Relaxed structures from a DFT study of an ordered monolayer of the amine C18H39N (R-NH2 → RNH2*, R = octadecyl) on bare Co(0001)

They can include metastable forms, forms that only their symmetry keeps from distorting, and reference structures, such as a clean host or a free molecule. Many lattices were held, and may come from another functional. Learned potentials proposed many of the starting structures, and made any amorphous part.

A slab (36 C, 28 Co, 78 H and 2 N atoms, net moment 45.5 μB), relaxed in rev-vdW-DF2 with the first 14 atoms held:
144
Lattice="-8.6217 -2.1333 0 0 -4.2666 0 0 0 48" pbc="T T F"
Co -6.158 -4.978 1
Co -3.695 -4.978 1
Co -7.39 -2.844 1
Co -4.927 -2.844 1
Co -2.463 -2.844 1
Co 0 -2.844 1
Co -1.232 -0.711 1
Co -7.39 -5.689 3.001
Co -6.158 -3.556 3.001
Co -3.695 -3.555 3.001
Co -1.232 -3.555 3.001
Co -4.927 -1.422 3.001
Co -2.463 -1.422 3.001
Co 0 -1.422 3.001
Co -8.613 -4.953 5.045
Co -6.136 -4.988 5.045
Co -3.711 -4.977 5.046
Co -7.408 -2.853 5.042
Co -4.925 -2.822 5.045
Co -2.462 -2.848 5.011
Co -1.208 -0.715 5.052
Co -7.408 -5.681 6.939
Co -6.17 -3.559 6.932
Co -1.258 -3.543 6.939
Co -2.474 -1.423 6.933
Co -3.677 -3.554 6.96
Co -4.913 -1.421 7.108
Co -8.615 -3.541 7.162
H -1.347 -0.807 9.139
N -5.146 -1.524 9.209
H -6.007 -5.224 9.254
H -5.436 -2.503 9.334
N -0.468 -1.332 9.288
H -0.744 -2.293 9.524
H -7.922 -6.146 9.976
H -3.798 -4.39 9.994
H -3.347 -1.819 10.241
C -4.202 -1.118 10.266
C -8.304 -2.842 10.367
H -7.415 -3.474 10.557
H -1.352 -4.105 11.41
C -4.878 -5.358 11.636
H -5.768 -4.701 11.562
C -0.485 -0.486 11.652
H -5.272 -2.102 11.866
H -0.914 -1.452 11.983
H -7.852 -5.312 12.46
H -3.56 -3.895 12.54
C -8.312 -6.259 12.801
C -4.017 -4.871 12.799
H -3.175 -1.302 12.971
H -7.467 -2.657 13.073
H -1.383 -3.182 13.758
H -5.698 -4.047 13.867
C -0.548 -3.855 14.039
C -4.842 -4.721 14.077
H -5.292 -1.432 14.34
H -1.024 -0.533 14.367
H -7.918 -4.435 14.888
H -3.586 -3.221 15
C -8.406 -5.374 15.215
C -4.074 -4.176 15.278
H -7.583 -6.053 15.514
H -3.251 -4.869 15.544
H -1.494 -2.274 16.122
H -5.798 -3.272 16.209
C -0.674 -2.955 16.427
C -4.969 -3.95 16.494
H -1.169 -3.892 16.748
H -5.45 -4.906 16.781
H -8.055 -3.54 17.3
H -3.738 -2.422 17.404
C -8.556 -4.476 17.618
C -4.239 -3.364 17.701
H -7.743 -5.159 17.936
H -3.427 -4.052 18.011
H -1.658 -1.367 18.489
H -5.973 -2.413 18.572
C -0.846 -2.049 18.811
C -5.159 -3.095 18.89
H -1.349 -2.984 19.127
H -5.657 -4.036 19.192
H -8.238 -2.635 19.698
H -3.93 -1.555 19.784
C -0.123 -1.435 20.011
C -4.439 -2.489 20.093
H -7.937 -4.252 20.341
H -3.632 -3.175 20.422
H -6.174 -5.782 20.94
H -1.856 -4.723 20.86
C -1.048 -1.138 21.193
C -5.364 -2.196 21.272
H -1.554 -2.072 21.507
H -5.869 -3.131 21.586
H -8.447 -5.987 22.083
H -4.138 -4.914 22.155
C -0.333 -0.521 22.396
C -4.647 -1.578 22.471
H -8.149 -3.336 22.732
H -3.842 -2.261 22.808
H -2.07 -3.806 23.237
H -6.383 -4.861 23.307
C -5.576 -5.541 23.645
C -1.263 -4.488 23.573
H -1.77 -1.155 23.886
H -6.083 -2.206 23.963
H -4.352 -3.988 24.525
H -0.042 -2.937 24.465
C -4.86 -4.919 24.843
C -0.55 -3.871 24.777
H -8.365 -2.42 25.113
H -4.054 -1.334 25.182
H -2.286 -2.89 25.62
H -6.595 -3.933 25.681
C -5.789 -4.615 26.018
C -1.479 -3.572 25.954
H -6.298 -5.546 26.334
H -1.986 -4.505 26.268
H -0.252 -2.025 26.842
H -4.562 -3.065 26.902
C -5.072 -3.996 27.218
C -0.761 -2.957 27.156
H -8.576 -5.775 27.487
H -4.266 -4.68 27.552
H -2.484 -1.965 28.013
H -6.798 -3.004 28.064
C -1.682 -2.657 28.338
C -5.997 -3.695 28.395
H -2.196 -3.587 28.648
H -6.513 -4.625 28.704
H -0.434 -1.13 29.221
H -4.76 -2.163 29.284
C -0.95 -2.056 29.538
C -5.274 -3.091 29.599
H -4.474 -3.782 29.924
H -0.151 -2.75 29.859
H -2.667 -1.051 30.439
H -7 -2.091 30.488
C -1.865 -1.753 30.724
C -6.198 -2.791 30.778
H -6.681 -3.71 31.15
H -2.347 -2.669 31.101
H -5.647 -2.339 31.618
H -1.306 -1.3 31.559

A slab (36 C, 28 Co, 78 H and 2 N atoms, net moment 45.5 μB), relaxed in rev-vdW-DF2 with the first 14 atoms held:
144
Lattice="-8.6217 -2.1333 0 0 -4.2666 0 0 0 48" pbc="T T F"
Co -6.158 -4.978 1
Co -3.695 -4.978 1
Co -7.39 -2.844 1
Co -4.927 -2.844 1
Co -2.463 -2.844 1
Co 0 -2.844 1
Co -1.232 -0.711 1
Co -7.39 -5.689 3.001
Co -6.158 -3.556 3.001
Co -3.695 -3.555 3.001
Co -1.232 -3.555 3.001
Co -4.927 -1.422 3.001
Co -2.463 -1.422 3.001
Co 0 -1.422 3.001
Co -8.607 -4.957 5.041
Co -3.71 -4.976 5.046
Co -7.403 -2.854 5.044
Co -2.461 -2.849 5.006
Co -1.206 -0.718 5.04
Co -6.132 -4.988 5.055
Co -4.924 -2.82 5.051
Co -7.394 -5.691 6.949
Co -1.254 -3.557 6.922
Co -6.161 -3.545 6.944
Co -2.472 -1.422 6.919
Co -3.672 -3.541 6.957
Co -8.615 -3.567 7.114
Co -4.906 -1.406 7.132
H -1.123 -2.264 9.242
N -0.478 -1.46 9.179
H -1.075 -0.618 9.192
H -5.891 -5.019 9.289
N -5.015 -1.293 9.278
H -3.542 -4.113 9.644
H -5.249 -2.252 9.557
H -7.333 -2.866 10.013
C -4.007 -4.966 10.18
C -8.141 -3.569 10.29
H -3.206 -1.449 10.318
H -7.683 -4.573 10.37
H -5.338 -3.728 11.339
H -0.71 -4.332 11.431
C -4.584 -4.517 11.525
C -0.159 -1.011 11.608
H -0.923 -1.756 11.908
H -5.137 -5.359 11.985
H -2.935 -3.203 12.043
H -6.985 -2.247 12.39
C -3.545 -3.996 12.523
C -7.784 -2.929 12.741
H -2.841 -4.811 12.777
H -7.283 -3.882 12.997
H -4.821 -2.585 13.554
H -0.35 -3.539 13.699
C -4.176 -3.447 13.806
C -8.435 -2.331 13.984
H -4.855 -4.213 14.231
H -2.449 -2.302 14.443
H -0.59 -0.891 14.364
H -6.658 -5.607 14.707
C -3.167 -3.027 14.877
C -7.446 -2.014 15.1
H -2.565 -3.905 15.178
H -6.924 -2.939 15.412
H -4.374 -1.497 15.823
H -0.007 -2.573 15.991
C -3.819 -2.409 16.116
C -8.104 -5.628 16.311
H -4.583 -3.109 16.511
H -0.271 -4.166 16.705
H -2.057 -1.378 16.838
H -6.332 -4.623 17.036
C -2.833 -2.064 17.233
C -7.123 -5.292 17.43
H -2.295 -2.98 17.544
H -6.602 -1.948 17.753
H -4.023 -4.769 18.146
H -8.305 -3.711 18.312
C -3.495 -1.425 18.455
C -7.787 -4.634 18.635
H -4.282 -2.105 18.839
H -8.581 -5.302 19.024
H -1.727 -4.689 19.202
H -6.017 -3.635 19.375
C -2.52 -1.095 19.586
C -6.811 -4.305 19.761
H -2 -2.019 19.905
H -6.293 -5.229 20.082
H -3.706 -3.785 20.481
H -7.997 -2.727 20.647
C -3.189 -4.712 20.798
C -7.479 -3.652 20.968
H -3.984 -1.116 21.178
H -8.275 -4.322 21.351
H -1.424 -3.713 21.558
H -5.71 -2.658 21.716
C -2.219 -4.388 21.935
C -6.507 -3.327 22.098
H -1.701 -1.047 22.251
H -5.992 -4.253 22.418
H -3.406 -2.816 22.836
H -7.692 -6.016 22.986
C -2.893 -3.746 23.148
C -7.178 -2.677 23.305
H -3.692 -4.419 23.519
H -7.977 -3.347 23.683
H -1.132 -2.755 23.925
H -5.412 -1.686 24.065
C -1.927 -3.435 24.291
C -6.209 -2.358 24.441
H -1.408 -4.365 24.596
H -5.694 -3.287 24.755
H -3.121 -1.879 25.211
H -7.396 -5.053 25.337
C -2.604 -2.811 25.511
C -6.884 -1.717 25.65
H -3.399 -3.493 25.874
H -7.685 -2.39 26.018
H -0.845 -1.823 26.296
H -5.127 -4.994 26.433
C -1.638 -2.51 26.656
C -5.922 -5.676 26.795
H -1.116 -3.441 26.95
H -5.404 -2.339 27.099
H -2.841 -0.971 27.592
H -7.128 -4.127 27.705
C -2.313 -1.9 27.884
C -6.607 -5.055 28.011
H -3.099 -2.59 28.249
H -7.402 -5.739 28.369
H -0.557 -0.905 28.653
H -4.87 -4.049 28.805
C -1.34 -1.595 29.023
C -5.652 -4.745 29.163
H -0.811 -2.523 29.308
H -5.121 -1.403 29.455
H -2.53 -4.316 30.005
H -6.883 -3.217 30.12
C -2.013 -0.991 30.254
C -6.353 -4.148 30.383
H -2.766 -1.679 30.674
H -7.1 -4.848 30.793
H -1.282 -0.773 31.048
H -5.639 -3.913 31.187

A slab (36 C, 28 Co, 78 H and 2 N atoms, net moment 45.5 μB), relaxed in rev-vdW-DF2 with the first 14 atoms held:
144
Lattice="-8.6217 -2.1333 0 0 -4.2666 0 0 0 48" pbc="T T F"
Co -6.158 -4.978 1
Co -3.695 -4.978 1
Co -7.39 -2.844 1
Co -4.927 -2.844 1
Co -2.463 -2.844 1
Co 0 -2.844 1
Co -1.232 -0.711 1
Co -7.39 -5.689 3.001
Co -6.158 -3.556 3.001
Co -3.695 -3.555 3.001
Co -1.232 -3.555 3.001
Co -4.927 -1.422 3.001
Co -2.463 -1.422 3.001
Co 0 -1.422 3.001
Co -8.613 -4.957 5.048
Co -6.134 -4.986 5.042
Co -3.705 -4.984 5.043
Co -7.408 -2.856 5.047
Co -4.927 -2.821 5.046
Co -2.454 -2.845 5.01
Co -1.208 -0.715 5.056
Co -7.387 -5.688 6.938
Co -6.156 -3.56 6.94
Co -3.668 -3.558 6.931
Co -2.459 -1.422 6.945
Co -1.252 -3.546 6.953
Co -4.928 -1.404 7.117
Co -8.62 -3.569 7.15
H -4.207 -2.532 9.137
N -4.816 -1.703 9.218
H -8.317 -2.351 9.285
N -0.148 -1.14 9.315
H -1.153 -0.969 9.442
H -5.745 -2.047 9.493
H -3.427 -4.5 9.739
H -7.294 -4.592 9.99
C -4.26 -5.047 10.225
C -8.21 -4.115 10.39
H -5.033 -4.3 10.477
H -0.313 -2.791 10.592
H -2.988 -2.237 11.146
H -7.143 -2.558 11.424
C -3.766 -1.515 11.466
C -7.879 -3.348 11.675
H -4.591 -2.125 11.885
H -0.162 -0.685 12.032
H -2.395 -4.244 12.132
H -6.464 -4.812 12.414
C -3.197 -4.88 12.557
C -7.311 -4.215 12.803
H -3.98 -4.182 12.913
H -8.075 -4.948 13.126
H -1.856 -2.095 13.374
H -6.061 -2.685 13.677
C -2.645 -1.408 13.738
C -6.832 -3.406 14.012
H -3.445 -2.06 14.141
H -7.667 -2.791 14.4
H -1.288 -4.155 14.464
H -5.457 -4.906 14.751
C -2.084 -0.547 14.865
C -6.259 -4.255 15.15
H -2.874 -4.136 15.241
H -7.042 -4.942 15.527
H -0.744 -2.055 15.642
H -4.918 -2.749 15.93
C -1.525 -1.369 16.024
C -5.703 -3.43 16.313
H -2.325 -2.022 16.427
H -0.151 -4.135 16.75
H -6.5 -2.773 16.712
H -4.342 -4.944 17.052
C -0.946 -0.525 17.155
C -5.125 -4.272 17.453
H -1.727 -4.111 17.545
H -5.914 -4.937 17.854
H -8.223 -4.176 17.906
H -3.747 -2.776 18.193
C -0.377 -1.357 18.301
C -4.537 -3.44 18.596
H -1.173 -2.01 18.709
H -5.318 -2.766 18.998
H -7.61 -1.998 19.021
H -3.182 -4.958 19.337
C -8.404 -2.654 19.431
C -3.956 -4.277 19.738
H -0.557 -4.105 19.83
H -4.748 -4.933 20.15
H -7.057 -4.176 20.167
H -2.565 -2.784 20.459
C -7.828 -3.492 20.57
C -3.356 -3.441 20.871
H 0 -2.011 20.981
H -4.13 -2.761 21.274
H -6.432 -2.004 21.285
H -2 -0.694 21.608
C -7.225 -2.658 21.698
C -2.772 -4.276 22.011
H -7.996 -6.241 22.102
H -3.563 -4.93 22.427
H -5.877 -4.183 22.43
H -1.374 -2.786 22.726
C -6.645 -3.497 22.835
C -2.165 -3.441 23.14
H -7.439 -4.149 23.25
H -2.936 -2.759 23.546
H -5.244 -2.012 23.546
H -0.811 -0.695 23.875
C -6.037 -2.664 23.962
C -1.582 -4.278 24.279
H -6.807 -1.978 24.365
H -4.686 -4.184 24.698
H -2.374 -0.666 24.693
H -0.188 -2.787 25.001
C -5.457 -3.5 25.101
C -0.978 -3.446 25.411
H -6.25 -4.152 25.516
H -1.751 -2.768 25.819
H -4.058 -2.012 25.811
H -8.238 -2.83 26.137
C -4.854 -2.661 26.227
C -0.395 -4.289 26.545
H -5.625 -1.973 26.622
H -1.184 -0.687 26.946
H -3.507 -4.178 26.983
H -7.635 -4.933 27.294
C -4.279 -3.49 27.375
C -8.424 -5.601 27.69
H -5.075 -4.138 27.791
H -0.582 -2.799 28.102
H -2.881 -2.003 28.073
H -7.052 -2.841 28.401
C -3.682 -2.639 28.495
C -7.845 -2.191 28.815
H -4.453 -1.941 28.868
H -0.007 -0.743 29.186
H -2.341 -4.149 29.333
H -6.494 -4.958 29.655
C -3.127 -3.45 29.665
C -7.288 -5.649 29.985
H -3.918 -4.047 30.148
H -2.689 -2.794 30.435
H -8.075 -5.042 30.462
H -6.859 -2.041 30.758

A slab (18 C, 16 Co, 39 H and 1 N atoms, net moment 26.7 μB), relaxed in rev-vdW-DF2 with the first 8 atoms held:
74
Lattice="2.4633 4.2666 0 -4.9267 0 0 0 0 48" pbc="T T F"
Co -2.463 1.422 1
Co 0 1.422 1
Co -1.232 3.555 1
Co 1.232 3.555 1
Co -3.695 0.711 3.001
Co -1.232 0.711 3.001
Co -2.463 2.844 3.001
Co 0 2.844 3.001
Co -2.478 1.413 5.049
Co 0.011 1.414 5.046
Co -1.235 3.57 5.047
Co 1.23 3.556 5.017
Co -1.227 0.711 6.947
Co -2.464 2.841 6.946
Co 0.001 2.845 6.938
Co -3.704 0.707 7.112
N -3.566 0.662 9.221
H -2.547 0.551 9.316
H 1.206 2.724 9.426
H -1.539 4.053 9.534
H -0.215 1.823 9.962
C 0.891 1.824 9.996
H -2.403 1.838 11.404
C -3.51 1.904 11.425
H 1.313 4.059 11.453
H -3.859 1.039 12.022
C 1.008 3.212 12.1
H -0.097 3.266 12.162
H -2.213 3.337 13.42
H -0.945 1.295 13.458
C 1.61 3.403 13.489
C -1.237 0.466 14.132
H 1.301 2.569 14.148
H -2.339 0.527 14.222
H -4.425 0.618 15.409
C -0.6 0.683 15.503
H -0.692 2.843 15.461
C -0.974 2.017 16.142
H -2.075 2.078 16.248
H 1.572 4.124 16.18
H 0.781 2.177 17.396
H -2.872 0.131 17.482
C -0.32 2.236 17.504
H -0.597 1.406 18.182
C -0.692 3.565 18.154
H -1.793 3.626 18.261
H 1.062 3.704 19.413
H -2.59 1.664 19.512
C -0.039 3.768 19.519
C -2.868 0.826 20.181
H -0.322 2.933 20.189
H -3.969 0.887 20.296
H -1.107 0.961 21.431
C -2.207 1.021 21.544
H -2.281 3.185 21.566
H -2.485 0.181 22.209
C -2.573 2.34 22.219
H 1.252 2.405 22.319
H -0.829 2.452 23.497
H -4.475 0.406 23.644
C -1.931 2.511 23.595
H -2.22 1.659 24.241
C -2.31 3.819 24.283
H 1.513 3.879 24.365
H -0.591 3.924 25.599
H 0.691 1.876 25.712
C -1.695 3.984 25.672
C 0.377 1.029 26.35
H -2.001 3.136 26.314
H -0.726 1.087 26.406
H -2.855 1.148 27.723
C -3.958 1.186 27.749
H 0.678 2.145 28.207
H -4.299 0.378 28.417

A slab (18 C, 16 Co, 39 H and 1 N atoms, net moment 26.3 μB), relaxed in rev-vdW-DF2 with the first 8 atoms held:
74
Lattice="-4.9267 0 0 0 -4.2666 0 0 0 48" pbc="T T F"
Co -2.463 -2.844 1
Co 0 -2.844 1
Co -3.695 -0.711 1
Co -1.232 -0.711 1
Co -3.695 -3.555 3.001
Co -1.232 -3.555 3.001
Co -2.463 -1.422 3.001
Co 0 -1.422 3.001
Co -2.464 -2.852 5.015
Co -3.713 -0.717 5.05
Co -1.214 -0.718 5.046
Co -4.925 -2.824 5.052
Co -1.252 -3.561 6.944
Co -2.466 -1.428 6.939
Co -3.681 -3.56 6.954
Co -4.925 -1.418 7.119
N -0.144 -1.492 9.242
H -0.837 -2.248 9.33
H -3.286 -2.531 9.517
H -0.613 -0.622 9.522
C -3.876 -1.767 10.064
H -3.259 -0.85 10.067
H -4.814 -3.15 11.431
C -4.164 -2.253 11.483
H -2.299 -3.328 11.623
H -4.738 -1.491 12.047
C -2.88 -2.606 12.233
H -2.244 -1.703 12.318
H -3.743 -4.104 13.532
C -3.111 -3.2 13.622
H -1.232 -4.264 13.719
H -3.692 -2.485 14.238
C -1.814 -3.557 14.345
H -1.186 -2.65 14.438
H -2.648 -0.814 15.639
C -2.025 -4.17 15.729
H -0.133 -0.949 15.81
H -2.608 -3.467 16.356
C -0.718 -0.249 16.44
H -0.099 -3.602 16.53
H -1.533 -1.782 17.736
C -0.916 -0.866 17.825
H -3.946 -1.903 17.898
C -4.532 -1.207 18.531
H -1.502 -0.169 18.456
H -3.916 -0.292 18.623
H -0.418 -2.744 19.821
C -4.729 -1.828 19.914
H -2.83 -2.861 19.989
H -0.391 -1.134 20.545
C -3.42 -2.17 20.622
H -2.807 -1.253 20.721
H -4.234 -3.712 21.907
C -3.619 -2.796 22.003
H -1.719 -3.829 22.075
H -4.208 -2.104 22.636
C -2.309 -3.137 22.71
H -1.695 -2.219 22.803
H -3.115 -0.41 24.002
C -2.501 -3.76 24.092
H -0.602 -0.526 24.16
H -3.087 -3.066 24.727
C -1.186 -4.096 24.793
H -0.571 -3.178 24.874
H -1.981 -1.358 26.105
H -4.402 -1.481 26.242
C -1.366 -0.44 26.182
H -1.946 -4.009 26.818
H -4.355 -4.129 26.944
C -0.047 -0.776 26.875
H -0.847 -2.291 28.227
C -0.237 -1.373 28.268
H -4.2 -1.632 28.736
H -0.752 -0.663 28.936

A slab (18 C, 16 Co, 39 H and 1 N atoms, net moment 26.7 μB), relaxed in rev-vdW-DF2 with the first 8 atoms held:
74
Lattice="2.4633 4.2666 0 -4.9267 0 0 0 0 48" pbc="T T F"
Co -2.463 1.422 1
Co 0 1.422 1
Co -1.232 3.555 1
Co 1.232 3.555 1
Co -3.695 0.711 3.001
Co -1.232 0.711 3.001
Co -2.463 2.844 3.001
Co 0 2.844 3.001
Co -2.476 1.415 5.048
Co -1.23 3.57 5.049
Co 1.232 3.557 5.019
Co 0.013 1.414 5.051
Co -2.466 2.844 6.942
Co -0.002 2.842 6.949
Co -1.241 0.711 6.95
Co -3.69 0.711 7.116
N -3.856 0.634 9.226
H 0.055 0.487 9.307
H 1.183 2.697 9.482
H -0.933 4.032 9.524
C -3.431 1.788 10.037
H -2.325 1.805 10.037
H -0.175 1.752 11.399
C 0.93 1.819 11.453
H 1.021 3.973 11.576
H -3.662 0.931 12.025
C 1.321 3.099 12.189
H -2.502 3.156 12.271
H -0.405 3.162 13.491
C 0.698 3.227 13.577
H -1.681 1.12 13.653
H 1.001 2.362 14.2
C -1.39 0.258 14.286
H -0.287 0.317 14.382
H -3.131 0.349 15.568
C -2.029 0.406 15.665
H -1.934 2.566 15.734
H 0.723 3.811 16.298
C -1.651 1.705 16.371
H -0.549 1.759 16.471
H -3.397 1.808 17.646
C -2.294 1.861 17.746
H -2.195 4.021 17.81
H -2.011 1.001 18.384
C -1.915 3.161 18.45
H -0.812 3.213 18.551
H 1.265 3.269 19.723
C -2.559 3.322 19.825
H 0.004 1.215 19.884
C -4.643 0.357 20.526
H -2.277 2.463 20.465
H -3.541 0.408 20.629
H -1.464 0.465 21.798
C -0.362 0.52 21.901
H -0.269 2.68 21.962
H -2.543 3.928 22.542
C 0.017 1.822 22.601
H -3.807 1.875 22.698
H -1.723 1.928 23.885
C -0.621 1.981 23.98
H -0.531 4.141 24.048
H -0.335 1.121 24.616
C -0.236 3.281 24.681
H 0.868 3.336 24.762
H -1.956 3.381 25.993
H -3.234 1.329 26.125
C -0.852 3.439 26.07
H -0.55 2.585 26.706
C -2.926 0.477 26.76
H -1.823 0.535 26.826
H 0.294 0.584 28.117
C -3.531 0.626 28.155
H -3.248 1.584 28.621
H -0.73 4.082 28.821

A slab (18 C, 20 Co, 39 H and 1 N atoms, net moment 32.8 μB), relaxed in rev-vdW-DF2 with the first 10 atoms held:
78
Lattice="-6.1583 -2.1333 0 0 -4.2666 0 0 0 48" pbc="T T F"
Co -3.695 -4.978 1
Co -4.927 -2.844 1
Co -2.463 -2.844 1
Co 0 -2.844 1
Co -1.232 -0.711 1
Co -4.927 -5.689 3.001
Co -3.695 -3.555 3.001
Co -1.232 -3.555 3.001
Co -2.463 -1.422 3.001
Co 0 -1.422 3.001
Co -6.155 -4.966 5.049
Co -3.69 -4.985 5.027
Co -2.465 -2.854 5.022
Co -4.943 -2.862 5.063
Co -1.207 -0.73 5.061
Co -1.255 -3.551 6.941
Co -4.913 -5.686 6.953
Co -3.673 -3.564 6.973
Co -2.488 -1.428 6.958
Co -6.154 -3.559 7.128
N -0.206 -1.279 9.234
H -1.139 -0.841 9.238
H -4.967 -1.848 9.379
H -0.326 -2.221 9.624
H -3.785 -4.015 9.774
C -5.403 -2.623 10.042
C -4.291 -3.487 10.61
H -2.738 -1.996 10.69
H -5.926 -2.11 10.873
H -4.729 -4.261 11.269
C -3.278 -2.657 11.395
H -1.767 -4.2 11.498
H -3.81 -1.985 12.096
C -2.284 -3.503 12.185
H -0.688 -2.042 12.245
H -2.837 -4.148 12.895
C -1.257 -2.674 12.954
H -5.908 -2.086 13.121
H -1.787 -1.966 13.621
H -4.877 -4.153 13.846
C -0.284 -3.51 13.782
H -0.852 -4.141 14.492
C -5.423 -4.807 14.553
H -3.876 -2.048 14.648
H -5.954 -4.123 15.241
C -4.421 -5.645 15.343
H -2.882 -4.129 15.443
H -4.966 -2.049 16.035
C -3.417 -4.81 16.133
H -1.857 -2.038 16.199
H -3.959 -4.151 16.838
C -2.401 -1.382 16.905
H -0.862 -4.133 17.012
H -2.936 -2.065 17.593
C -1.399 -0.548 17.7
H -6.004 -4.185 17.774
H -1.944 -4.157 18.404
C -0.385 -1.387 18.476
H -4.987 -2.023 18.568
H -0.923 -2.061 19.169
C -5.537 -2.685 19.264
H -4.008 -4.212 19.378
H -6.08 -6.275 19.952
C -4.539 -3.523 20.062
H -2.957 -2.052 20.123
H -5.09 -4.171 20.769
C -3.521 -2.686 20.834
H -2.009 -4.224 20.994
H -4.054 -1.983 21.501
C -2.541 -3.517 21.66
H -0.988 -2.022 21.7
H -3.105 -4.145 22.376
C -1.522 -2.669 22.42
H -6.101 -6.305 22.566
H -2.058 -1.982 23.098
C -0.507 -3.485 23.219
H -5.938 -4.966 23.728
H -1.003 -4.099 23.989

A slab (18 C, 20 Co, 39 H and 1 N atoms, net moment 32.8 μB), relaxed in rev-vdW-DF2 with the first 10 atoms held:
78
Lattice="-6.1583 -2.1333 0 0 -4.2666 0 0 0 48" pbc="T T F"
Co -3.695 -4.978 1
Co -4.927 -2.844 1
Co -2.463 -2.844 1
Co 0 -2.844 1
Co -1.232 -0.711 1
Co -4.927 -5.689 3.001
Co -3.695 -3.555 3.001
Co -1.232 -3.555 3.001
Co -2.463 -1.422 3.001
Co 0 -1.422 3.001
Co -3.696 -4.982 5.023
Co -2.473 -2.854 5.017
Co -6.157 -4.962 5.052
Co -4.947 -2.858 5.061
Co -1.21 -0.731 5.053
Co -1.259 -3.567 6.929
Co -2.5 -1.431 6.941
Co -4.924 -5.692 6.957
Co -3.686 -3.564 6.976
Co -0.002 -1.418 7.135
N -0.33 -1.602 9.227
H -0.369 -2.626 9.321
H -1.31 -1.281 9.257
H -3.702 -3.204 9.59
H -5.746 -2.048 10.215
H -4.232 -4.711 10.343
C -5.728 -3.143 10.345
C -4.286 -3.61 10.443
H -1.608 -3.1 11.207
H -0.084 -1.225 11.302
H -2.132 -4.666 11.84
C -3.69 -3.173 11.781
H -3.784 -2.074 11.886
C -2.235 -3.572 11.987
H -4.295 -3.599 12.605
H -5.774 -5.249 12.876
C -1.721 -3.19 13.374
H -1.836 -2.097 13.517
H -0.158 -0.411 13.491
C -0.272 -3.586 13.635
H -2.369 -3.657 14.141
H -3.842 -5.258 14.545
C -5.946 -5.346 15.034
H -4.381 -2.568 15.123
H -6.063 -4.255 15.187
C -4.497 -5.747 15.293
H -0.442 -3.691 15.787
H -1.911 -1.033 16.217
C -4.017 -5.399 16.699
H -2.448 -2.619 16.773
H -4.136 -4.311 16.871
C -2.567 -1.533 16.956
H -4.672 -1.626 17.442
H -6.14 -3.226 17.903
H -0.523 -2.684 18.441
C -2.092 -1.199 18.367
H -2.215 -4.38 18.55
C -0.644 -1.6 18.632
H -2.752 -1.702 19.102
H -4.226 -3.297 19.624
H -4.773 -4.895 20.138
C -0.186 -1.277 20.052
H -0.313 -0.193 20.24
C -4.9 -3.813 20.337
H -0.857 -1.785 20.773
H -2.344 -3.367 21.39
C -4.469 -3.502 21.769
H -2.888 -4.977 21.869
H -4.604 -2.42 21.964
C -3.029 -3.899 22.08
H -5.15 -4.019 22.473
H -0.483 -3.467 23.149
C -2.625 -3.605 23.526
H -2.779 -2.53 23.731
H -1.016 -0.804 23.687
C -1.178 -3.99 23.828
H -3.307 -4.145 24.209
H -0.893 -3.737 24.861

A slab (18 C, 20 Co, 39 H and 1 N atoms, net moment 32.8 μB), relaxed in rev-vdW-DF2 with the first 10 atoms held:
78
Lattice="-6.1583 -2.1333 0 0 -4.2666 0 0 0 48" pbc="T T F"
Co -3.695 -4.978 1
Co -4.927 -2.844 1
Co -2.463 -2.844 1
Co 0 -2.844 1
Co -1.232 -0.711 1
Co -4.927 -5.689 3.001
Co -3.695 -3.555 3.001
Co -1.232 -3.555 3.001
Co -2.463 -1.422 3.001
Co 0 -1.422 3.001
Co -3.696 -4.985 5.019
Co -4.92 -2.85 5.023
Co -1.227 -0.694 5.048
Co -2.436 -2.861 5.061
Co -0.017 -2.86 5.061
Co -6.145 -3.548 6.946
Co -2.482 -1.413 6.939
Co -4.903 -5.694 6.965
Co -3.714 -3.558 6.953
Co -1.225 -3.556 7.15
N -1.379 -3.366 9.286
H -2.332 -2.977 9.298
H -0.267 -1.613 9.315
H -5.02 -5.994 9.546
H -1.431 -4.284 9.743
C -0.442 -2.464 10.002
H -4.472 -4.479 10.234
C -5.26 -5.249 10.334
H -0.909 -2.076 10.932
H -3.486 -2.914 11.341
C -5.165 -5.87 11.729
H -5.89 -2.434 11.842
H -3.039 -1.28 11.854
C -3.756 -2.104 12.046
H -5.454 -5.113 12.485
H -1.899 -3.912 13.091
C -3.573 -2.596 13.481
H -1.439 -2.264 13.536
H -4.29 -3.415 13.69
C -2.153 -3.078 13.774
H -3.833 -1.781 14.183
H -0.28 -0.588 14.85
H -5.964 -5.331 15.245
C -1.942 -3.52 15.222
H -2.66 -4.327 15.47
C -0.522 -4 15.513
H -2.188 -2.68 15.9
H -4.811 -3.624 16.615
H -4.321 -1.963 16.973
C -0.302 -0.138 16.971
H -1.024 -0.933 17.245
C -5.042 -2.755 17.262
H -0.537 -3.545 17.63
H -3.173 -4.497 18.38
C -4.816 -3.133 18.726
H -2.674 -2.835 18.721
H -5.54 -3.92 19.018
C -3.399 -3.62 19.018
H -5.043 -2.261 19.37
H -1.534 -1.091 20.156
C -3.175 -3.985 20.486
H -1.031 -3.695 20.487
H -3.902 -4.767 20.784
C -1.76 -4.475 20.787
H -3.4 -3.107 21.121
H -6.061 -4.071 21.956
H -5.561 -2.406 22.273
C -1.546 -0.563 22.258
H -2.275 -1.342 22.556
C -0.134 -1.049 22.576
H -1.776 -3.946 22.885
H -4.421 -4.904 23.763
C -6.086 -3.525 24.052
H -3.925 -3.232 24.101
C -4.668 -4.007 24.355
H -0.658 -2.167 24.351
H -0.158 -0.503 24.668
H -4.537 -4.26 25.419
